Relaxed structures from a DFT study of interstitial O at the coincidence interface of RuAl(110) with Si-terminated 3C-SiC(111)

They can include metastable forms and reference structures, such as a clean host or a free molecule. Learned potentials proposed many of the starting structures, and made any amorphous part.

A periodic cell (Al78C80ORu78Si80), relaxed in r2SCAN with the first 66 atoms held:
317
Lattice="-8.9482 8.4365 0 -5.9655 -12.6547 0 -0.5415 -0.1772 22.9711" pbc="T T T"
Si -8.289 -10.577 20.204
Si -5.266 -9.76 20.234
Si -10.53 -8.459 20.198
Si -4.512 -6.818 20.2
Si -12.781 -6.377 20.186
Si -9.772 -5.571 20.23
Si -6.78 -4.674 20.187
Si -14.988 -4.277 20.176
Si -3.815 -3.89 20.176
Si -11.979 -3.455 20.225
Si -9.026 -2.583 20.207
Si -6.049 -1.75 20.206
Si -3.044 -0.958 20.249
Si -11.249 -0.465 20.199
Si -8.294 0.38 20.213
Si -5.274 1.254 20.211
Si -10.504 2.497 20.154
Si -7.533 3.328 20.23
Si -9.776 5.386 20.202
Si -7.515 -7.658 20.253
C -7.003 -9.369 20.807
C -9.242 -7.257 20.842
C -3.278 -5.556 20.793
C -11.516 -5.171 20.834
C -8.513 -4.281 20.769
C -5.529 -3.414 20.829
C -2.553 -2.675 20.818
C -10.742 -2.168 20.755
C -12.961 -0.067 20.777
C -10.011 0.809 20.804
C -7.011 1.589 20.839
C -9.258 3.713 20.79
C -6.299 4.602 20.774
C -8.579 6.693 20.828
C -6.235 -6.356 20.936
C -13.73 -3.068 20.883
C -7.768 -1.312 20.882
C -4.812 -0.457 20.858
C -1.851 0.372 20.894
C -4.04 2.533 20.858
Ru -6.372 -0.106 22.499
Ru -6.388 -4.475 22.636
Ru -15.377 -4.432 22.608
Ru -3.488 -0.151 22.619
Ru -9.481 -8.559 22.699
Ru -6.478 -8.618 22.744
Ru -3.326 -4.41 22.695
Ru -9.369 -4.341 22.678
Ru -9.439 -0.077 22.74
Al -11.008 1.851 22.734
Al -10.937 -6.439 22.801
Ru -12.351 -4.352 22.76
Al -4.968 -2.362 22.795
Al -2.024 -2.256 22.817
Al -10.909 -2.214 22.808
Al -7.884 -2.237 22.832
Al -7.847 1.945 22.787
Ru -6.439 4.141 22.818
Al -7.944 6.161 22.79
Al -7.885 -10.7 22.891
Al -7.975 -6.51 22.857
Al -4.991 -6.472 22.894
Al -13.923 -2.303 22.874
Ru -12.575 -0.149 22.872
Al -4.851 2.02 22.853
Ru -9.382 3.953 22.886
Al -7.375 -4.198 1.828
Al -4.393 -4.217 1.833
Ru -5.884 -2.103 1.835
Al -4.426 0.004 1.845
Ru -5.88 2.109 1.85
Ru -8.904 2.161 1.819
Ru -8.888 6.304 1.831
Ru -5.908 -10.563 1.904
Al -10.325 -8.428 1.903
Al -7.416 -8.423 1.859
Ru -11.862 -6.322 1.891
Ru -8.901 -6.286 1.888
Ru -5.921 -6.317 1.927
Al -13.36 -4.216 1.894
Al -10.405 -4.185 1.907
Ru -11.872 -2.073 1.884
Ru -8.871 -2.101 1.856
Ru -2.937 -2.08 1.861
Al -10.334 0.005 1.902
Al -7.378 0.013 1.856
Al -1.4 -0.014 1.882
Ru -11.874 2.088 1.901
Ru -2.898 2.081 1.902
Al -10.459 4.236 1.95
Al -4.483 -8.437 1.98
Al -7.355 4.227 1.983
Al -7.378 -10.575 4.027
Ru -8.868 -8.455 3.979
Ru -5.93 -8.453 4.015
Al -10.377 -6.338 4.005
Al -7.405 -6.33 4.008
Al -4.422 -6.34 4.038
Ru -14.85 -4.243 3.983
Ru -11.881 -4.23 3.989
Ru -8.883 -4.214 3.967
Ru -5.9 -4.217 3.958
Ru -2.957 -4.227 3.999
Al -13.363 -2.116 4.012
Al -10.388 -2.107 3.992
Al -7.393 -2.109 3.981
Al -4.41 -2.112 3.996
Al -1.435 -2.124 3.991
Ru -11.873 0.005 4.008
Ru -8.886 0.007 3.97
Ru -5.906 -0.011 3.953
Ru -2.921 -0.022 3.977
Al -10.385 2.107 3.999
Al -7.418 2.104 3.968
Al -4.411 2.091 3.996
Ru -8.91 4.208 3.992
Ru -5.888 4.201 3.988
Al -7.409 6.306 3.986
Ru -5.882 -10.575 6.141
Al -10.373 -8.473 6.057
Al -7.384 -8.483 6.095
Al -4.427 -8.445 6.111
Ru -11.892 -6.358 6.09
Ru -8.87 -6.354 6.098
Ru -5.93 -6.353 6.149
Al -13.369 -4.244 6.088
Al -10.388 -4.238 6.053
Al -7.405 -4.23 6.057
Al -4.427 -4.25 6.109
Ru -11.89 -2.116 6.128
Ru -8.908 -2.122 6.088
Ru -5.901 -2.146 6.097
Ru -2.917 -2.147 6.14
Al -10.398 -0.014 6.094
Al -7.404 -0.025 6.068
Al -4.419 -0.041 6.062
Al -1.428 -0.036 6.087
Ru -11.879 2.105 6.145
Ru -8.919 2.093 6.115
Ru -5.927 2.073 6.07
Ru -2.917 2.053 6.101
Al -10.396 4.195 6.101
Al -7.417 4.182 6.056
Ru -8.897 6.295 6.124
Ru -8.877 -8.498 8.132
Al -10.373 -6.386 8.131
Ru -8.918 -4.264 8.143
Al -7.42 -2.163 8.146
Al -4.463 1.993 8.109
Ru -5.937 4.172 8.133
Al -7.356 -10.605 8.189
Ru -14.86 -4.291 8.201
Ru -11.868 -4.265 8.172
Ru -5.952 -4.303 8.199
Al -4.417 -2.196 8.242
Al -10.433 -2.113 8.197
Ru -5.898 -0.089 8.151
Ru -2.932 -0.114 8.215
Ru -11.902 0.035 8.239
Ru -8.909 -0.022 8.18
Al -7.419 2.057 8.176
Ru -8.886 4.198 8.21
Ru -5.914 -8.431 8.254
Al -7.45 -6.379 8.308
Al -4.438 -6.347 8.294
Ru -2.92 -4.246 8.257
Al -1.42 -2.17 8.315
Al -13.346 -2.128 8.287
Al -10.38 2.091 8.3
Al -7.405 6.298 8.252
Al -4.396 3.806 9.975
Al -7.461 -8.563 10.2
Al -7.563 -4.26 10.193
Al -4.505 -4.266 10.155
Al -13.275 -4.18 10.183
Al -10.363 -4.158 10.192
Al -7.369 -0.105 10.188
Al -1.423 -0.101 10.226
Al -10.418 0.037 10.223
Ru -2.88 1.926 10.231
Al -10.28 4.157 10.211
Al -7.388 4.183 10.166
Al -4.459 -8.495 10.282
Ru -11.857 -6.362 10.318
Ru -5.985 -2.193 10.284
Ru -8.916 -2.119 10.254
Al -4.467 -0.168 10.27
Ru -5.912 1.93 10.31
Ru -5.91 -10.634 10.396
Ru -9.129 -6.357 10.383
Ru -11.816 -2.103 10.454
Ru -8.804 2.01 10.502
Ru -11.974 2.149 10.623
Ru -8.826 6.378 10.664
Ru -6.09 -6.316 10.813
Ru -2.902 -2.325 10.838
O -10.556 -7.748 11.301
Si -8.327 -10.493 12.544
Si -10.395 2.419 12.521
Si -5.356 -9.766 12.594
Si -4.505 -6.813 12.6
Si -12.743 -6.331 12.572
Si -9.694 -5.47 12.638
Si -15.002 -4.119 12.609
Si -3.84 -3.758 12.647
Si -11.988 -3.278 12.629
Si -9.021 -2.505 12.613
Si -6.054 -1.627 12.583
Si -11.309 -0.558 12.647
Si -5.349 1.363 12.601
Si -7.562 3.297 12.636
Si -9.791 5.461 12.64
Si -7.59 -7.541 12.674
Si -6.758 -4.595 12.677
Si -3.105 -0.747 12.678
Si -8.326 0.511 12.651
Si -10.546 -8.333 12.886
C -3.269 -5.49 13.123
C -6.268 -6.323 13.209
C -11.486 -5.038 13.21
C -2.569 -2.495 13.197
C -8.532 6.776 13.16
C -7.076 -9.254 13.269
C -8.489 -4.195 13.3
C -5.534 -3.339 13.297
C -13.732 -2.962 13.34
C -7.777 -1.216 13.267
C -4.824 -0.349 13.279
C -13.037 -0.058 13.273
C -1.828 0.466 13.273
C -10.069 0.764 13.313
C -4.08 2.594 13.307
C -9.297 3.781 13.275
C -6.35 4.642 13.318
C -9.261 -7.13 13.426
C -10.717 -2.148 13.405
C -7.054 1.683 13.385
Si -3.293 -5.523 15.1
Si -11.507 -5.069 15.138
Si -2.588 -2.527 15.148
Si -8.539 6.735 15.13
Si -7.059 -9.281 15.164
Si -6.279 -6.349 15.162
Si -8.515 -4.218 15.184
Si -5.548 -3.37 15.172
Si -13.752 -2.968 15.192
Si -10.751 -2.135 15.231
Si -7.784 -1.252 15.165
Si -4.818 -0.393 15.166
Si -13.019 -0.043 15.161
Si -1.827 0.434 15.162
Si -10.037 0.796 15.18
Si -7.045 1.681 15.221
Si -4.064 2.542 15.198
Si -9.295 3.771 15.156
Si -6.329 4.629 15.196
Si -9.264 -7.163 15.263
C -5.026 -5.087 15.737
C -11.036 4.203 15.738
C -6.545 -10.975 15.797
C -8.771 -8.868 15.845
C -5.796 -8.038 15.791
C -11.029 -6.758 15.806
C -7.996 -5.91 15.821
C -13.257 -4.676 15.772
C -10.254 -3.838 15.825
C -7.27 -2.954 15.8
C -4.302 -2.103 15.779
C -12.501 -1.719 15.821
C -1.329 -1.283 15.755
C -9.507 -0.87 15.831
C -6.535 -0.01 15.831
C -3.555 0.839 15.808
C -11.775 1.235 15.767
C -8.798 2.083 15.8
C -5.801 2.947 15.828
C -8.062 5.045 15.785
Si -6.543 -10.987 17.684
Si -8.772 -8.878 17.721
Si -5.788 -8.055 17.697
Si -11.029 -6.776 17.693
Si -8.01 -5.936 17.709
Si -5.035 -5.104 17.653
Si -13.256 -4.68 17.67
Si -10.263 -3.84 17.71
Si -7.278 -2.974 17.686
Si -4.304 -2.134 17.681
Si -12.498 -1.725 17.699
Si -1.328 -1.306 17.676
Si -9.513 -0.873 17.697
Si -6.537 -0.019 17.707
Si -3.556 0.821 17.699
Si -11.765 1.222 17.664
Si -8.781 2.071 17.683
Si -5.793 2.937 17.7
Si -11.029 4.182 17.653
Si -8.049 5.02 17.683
C -8.272 -10.584 18.327
C -5.282 -9.758 18.322
C -10.512 -8.46 18.309
C -7.505 -7.621 18.346
C -4.545 -6.787 18.3
C -12.776 -6.368 18.301
C -9.76 -5.537 18.329
C -6.758 -4.677 18.298
C -15.002 -4.254 18.291
C -3.809 -3.834 18.274
C -12.011 -3.432 18.315
C -9.001 -2.569 18.317
C -6.03 -1.716 18.321
C -3.06 -0.883 18.332
C -11.248 -0.46 18.294
C -8.271 0.383 18.323
C -5.281 1.245 18.327
C -10.521 2.487 18.27
C -7.531 3.324 18.314
C -9.782 5.435 18.29

A periodic cell (Al78C80ORu78Si80), relaxed in r2SCAN with the first 66 atoms held:
317
Lattice="-8.9482 8.4365 0 -5.9655 -12.6547 0 -0.5415 -0.1772 22.9711" pbc="T T T"
Si -8.289 -10.577 20.204
Si -5.266 -9.76 20.234
Si -10.53 -8.459 20.198
Si -4.512 -6.818 20.2
Si -12.781 -6.377 20.186
Si -9.772 -5.571 20.23
Si -6.78 -4.674 20.187
Si -14.988 -4.277 20.176
Si -3.815 -3.89 20.176
Si -11.979 -3.455 20.225
Si -9.026 -2.583 20.207
Si -6.049 -1.75 20.206
Si -3.044 -0.958 20.249
Si -11.249 -0.465 20.199
Si -8.294 0.38 20.213
Si -5.274 1.254 20.211
Si -10.504 2.497 20.154
Si -7.533 3.328 20.23
Si -9.776 5.386 20.202
Si -7.515 -7.658 20.253
C -7.003 -9.369 20.807
C -9.242 -7.257 20.842
C -3.278 -5.556 20.793
C -11.516 -5.171 20.834
C -8.513 -4.281 20.769
C -5.529 -3.414 20.829
C -2.553 -2.675 20.818
C -10.742 -2.168 20.755
C -12.961 -0.067 20.777
C -10.011 0.809 20.804
C -7.011 1.589 20.839
C -9.258 3.713 20.79
C -6.299 4.602 20.774
C -8.579 6.693 20.828
C -6.235 -6.356 20.936
C -13.73 -3.068 20.883
C -7.768 -1.312 20.882
C -4.812 -0.457 20.858
C -1.851 0.372 20.894
C -4.04 2.533 20.858
Ru -6.372 -0.106 22.499
Ru -6.388 -4.475 22.636
Ru -15.377 -4.432 22.608
Ru -3.488 -0.151 22.619
Ru -9.481 -8.559 22.699
Ru -6.478 -8.618 22.744
Ru -3.326 -4.41 22.695
Ru -9.369 -4.341 22.678
Ru -9.439 -0.077 22.74
Al -11.008 1.851 22.734
Al -10.937 -6.439 22.801
Ru -12.351 -4.352 22.76
Al -4.968 -2.362 22.795
Al -2.024 -2.256 22.817
Al -10.909 -2.214 22.808
Al -7.884 -2.237 22.832
Al -7.847 1.945 22.787
Ru -6.439 4.141 22.818
Al -7.944 6.161 22.79
Al -7.885 -10.7 22.891
Al -7.975 -6.51 22.857
Al -4.991 -6.472 22.894
Al -13.923 -2.303 22.874
Ru -12.575 -0.149 22.872
Al -4.851 2.02 22.853
Ru -9.382 3.953 22.886
Al -7.369 -4.169 1.825
Al -4.393 -4.189 1.834
Ru -5.881 -2.068 1.832
Al -4.422 0.035 1.846
Ru -8.901 2.201 1.815
Ru -8.888 6.339 1.833
Ru -5.907 -10.529 1.906
Al -10.324 -8.393 1.901
Al -7.418 -8.394 1.86
Ru -11.862 -6.284 1.893
Ru -8.901 -6.253 1.885
Ru -5.92 -6.287 1.927
Al -13.363 -4.186 1.896
Al -10.406 -4.153 1.907
Ru -8.869 -2.069 1.853
Ru -11.875 -2.042 1.883
Ru -2.936 -2.047 1.86
Al -10.332 0.036 1.899
Al -7.376 0.044 1.854
Al -1.403 0.016 1.882
Ru -11.867 2.124 1.902
Ru -5.88 2.145 1.852
Ru -2.898 2.114 1.902
Al -4.48 -8.402 1.98
Al -10.455 4.274 1.951
Al -7.352 4.269 1.986
Al -7.381 -10.507 4.021
Ru -8.874 -8.391 3.982
Ru -5.931 -8.389 4.013
Al -10.379 -6.268 4.003
Al -7.405 -6.267 4.007
Al -4.415 -6.278 4.03
Ru -14.857 -4.179 3.985
Ru -11.885 -4.163 3.991
Ru -8.875 -4.153 3.956
Ru -5.894 -4.157 3.958
Ru -2.948 -4.163 3.999
Al -13.367 -2.051 4.022
Al -4.403 -2.05 4
Al -1.432 -2.062 3.996
Al -10.381 -2.045 3.978
Al -7.383 -2.045 3.973
Ru -2.916 0.042 3.982
Ru -11.865 0.066 4.007
Ru -8.878 0.072 3.966
Ru -5.898 0.052 3.951
Al -10.371 2.17 4.005
Al -7.412 2.169 3.971
Al -4.411 2.156 3.997
Ru -8.905 4.272 3.997
Ru -5.884 4.27 3.992
Al -7.411 6.372 3.99
Al -10.366 -4.142 6.03
Al -7.404 -4.142 6.047
Ru -5.91 -10.475 6.143
Al -10.379 -8.371 6.072
Al -7.399 -8.376 6.099
Al -4.425 -8.355 6.097
Ru -8.881 -6.259 6.094
Ru -5.915 -6.257 6.135
Ru -11.895 -6.246 6.096
Al -13.398 -4.138 6.08
Al -4.416 -4.149 6.108
Ru -5.898 -2.051 6.093
Ru -2.904 -2.051 6.147
Ru -11.868 -2.017 6.118
Ru -8.9 -2.023 6.071
Al -10.377 0.092 6.083
Al -7.389 0.072 6.062
Al -4.406 0.052 6.065
Al -1.43 0.055 6.104
Ru -11.865 2.201 6.141
Ru -8.892 2.198 6.131
Ru -5.924 2.173 6.075
Ru -2.916 2.152 6.098
Al -10.387 4.291 6.114
Al -7.4 4.287 6.065
Ru -8.894 6.384 6.139
Al -10.375 -6.247 8.143
Ru -11.86 -4.108 8.117
Ru -8.911 -4.134 8.127
Al -7.431 -2.023 8.119
Ru -5.871 0.052 8.15
Al -4.442 2.178 8.099
Al -7.42 -10.486 8.224
Ru -8.895 -8.372 8.163
Ru -5.921 -8.311 8.231
Ru -14.875 -4.168 8.226
Ru -5.956 -4.182 8.185
Al -4.402 -2.08 8.225
Al -13.356 -1.988 8.217
Al -10.371 -1.964 8.199
Ru -2.936 0.024 8.238
Ru -8.877 0.127 8.176
Ru -11.886 0.182 8.21
Al -7.358 2.191 8.237
Ru -8.864 4.317 8.229
Ru -5.931 4.313 8.157
Al -7.443 -6.261 8.263
Al -4.435 -6.22 8.276
Ru -2.914 -4.139 8.27
Al -1.425 -2.044 8.336
Al -10.357 2.229 8.298
Al -7.408 6.434 8.272
Al -10.419 -8.334 10.113
Al -13.3 -4.044 10.13
Al -7.465 -8.438 10.182
Al -7.536 -4.137 10.185
Al -4.552 -4.137 10.152
Al -10.325 -3.997 10.176
Ru -5.997 -2.058 10.241
Al -7.286 0.107 10.177
Al -10.371 0.226 10.205
Al -10.243 4.27 10.218
Al -7.344 4.31 10.208
Ru -5.875 -10.465 10.326
Al -4.472 -8.292 10.253
Ru -11.852 -6.258 10.338
Ru -8.858 -1.973 10.285
Ru -11.817 -1.728 10.295
Al -4.438 -0.099 10.276
Al -1.487 0.096 10.258
Ru -5.7 2.142 10.338
Ru -3.01 2.151 10.341
Ru -9.079 -6.212 10.355
Ru -8.752 2.145 10.524
Ru -11.979 2.347 10.687
Ru -6.105 -6.257 10.835
Ru -2.91 -2.27 10.841
Ru -8.828 6.574 10.773
O -11.853 -3.654 11.254
Si -10.394 2.393 12.533
Si -8.287 -10.563 12.6
Si -5.337 -9.799 12.565
Si -4.516 -6.842 12.616
Si -12.709 -6.444 12.587
Si -9.742 -5.557 12.606
Si -15.004 -4.243 12.621
Si -3.848 -3.803 12.641
Si -9.032 -2.568 12.605
Si -6.07 -1.677 12.571
Si -11.324 -0.606 12.591
Si -5.349 1.307 12.627
Si -7.608 3.218 12.609
Si -10.56 -8.55 12.672
Si -7.577 -7.618 12.664
Si -6.79 -4.648 12.683
Si -3.121 -0.795 12.706
Si -8.33 0.442 12.653
Si -9.8 5.42 12.666
Si -11.983 -3.485 12.906
C -3.278 -5.529 13.132
C -6.285 -6.373 13.209
C -2.582 -2.542 13.209
C -8.507 6.682 13.186
C -7.047 -9.314 13.286
C -9.302 -7.257 13.296
C -11.484 -5.186 13.348
C -8.524 -4.264 13.293
C -5.552 -3.391 13.287
C -13.738 -3.032 13.31
C -7.795 -1.282 13.275
C -4.842 -0.409 13.291
C -13.035 -0.095 13.263
C -1.812 0.397 13.288
C -10.079 0.712 13.289
C -9.313 3.741 13.299
C -6.338 4.522 13.267
C -10.754 -2.216 13.374
C -7.062 1.617 13.38
C -4.05 2.472 13.358
Si -3.296 -5.556 15.102
Si -8.531 6.682 15.143
Si -7.049 -9.322 15.172
Si -9.285 -7.243 15.19
Si -6.286 -6.386 15.158
Si -11.501 -5.16 15.213
Si -8.531 -4.266 15.175
Si -5.555 -3.41 15.165
Si -13.763 -3.01 15.195
Si -2.594 -2.566 15.158
Si -10.756 -2.173 15.224
Si -7.792 -1.301 15.166
Si -4.826 -0.438 15.177
Si -13.019 -0.074 15.152
Si -1.824 0.385 15.178
Si -10.043 0.758 15.164
Si -7.051 1.631 15.216
Si -4.053 2.479 15.216
Si -9.298 3.735 15.167
Si -6.312 4.556 15.164
C -5.033 -5.123 15.735
C -11.04 4.168 15.747
C -6.543 -11.018 15.802
C -8.766 -8.915 15.836
C -5.793 -8.071 15.791
C -11.021 -6.842 15.817
C -8.021 -5.97 15.781
C -13.26 -4.717 15.787
C -10.263 -3.877 15.833
C -7.281 -3.002 15.796
C -4.309 -2.144 15.783
C -12.508 -1.755 15.809
C -1.323 -1.328 15.761
C -9.517 -0.909 15.821
C -6.545 -0.056 15.834
C -3.551 0.782 15.827
C -11.776 1.202 15.761
C -8.802 2.043 15.796
C -5.796 2.889 15.826
C -8.045 4.995 15.778
Si -6.542 -11.011 17.69
Si -8.771 -8.902 17.716
Si -5.787 -8.075 17.697
Si -11.022 -6.82 17.698
Si -8.022 -5.97 17.69
Si -5.04 -5.127 17.651
Si -13.26 -4.704 17.681
Si -10.264 -3.862 17.715
Si -7.282 -3.002 17.684
Si -4.308 -2.16 17.684
Si -12.501 -1.747 17.696
Si -1.327 -1.333 17.681
Si -9.519 -0.897 17.693
Si -6.542 -0.046 17.709
Si -3.555 0.789 17.709
Si -11.766 1.201 17.661
Si -8.783 2.045 17.68
Si -5.793 2.905 17.699
Si -11.031 4.159 17.657
Si -8.041 4.992 17.68
C -8.272 -10.607 18.326
C -5.282 -9.777 18.32
C -10.509 -8.494 18.314
C -7.506 -7.643 18.341
C -4.546 -6.806 18.299
C -12.771 -6.392 18.298
C -9.765 -5.562 18.325
C -6.767 -4.705 18.287
C -15.004 -4.276 18.295
C -3.812 -3.856 18.276
C -12.013 -3.451 18.316
C -9.003 -2.589 18.317
C -6.034 -1.741 18.321
C -3.06 -0.91 18.337
C -11.252 -0.479 18.289
C -8.275 0.36 18.321
C -5.282 1.217 18.329
C -10.522 2.467 18.269
C -7.53 3.298 18.312
C -9.776 5.412 18.288
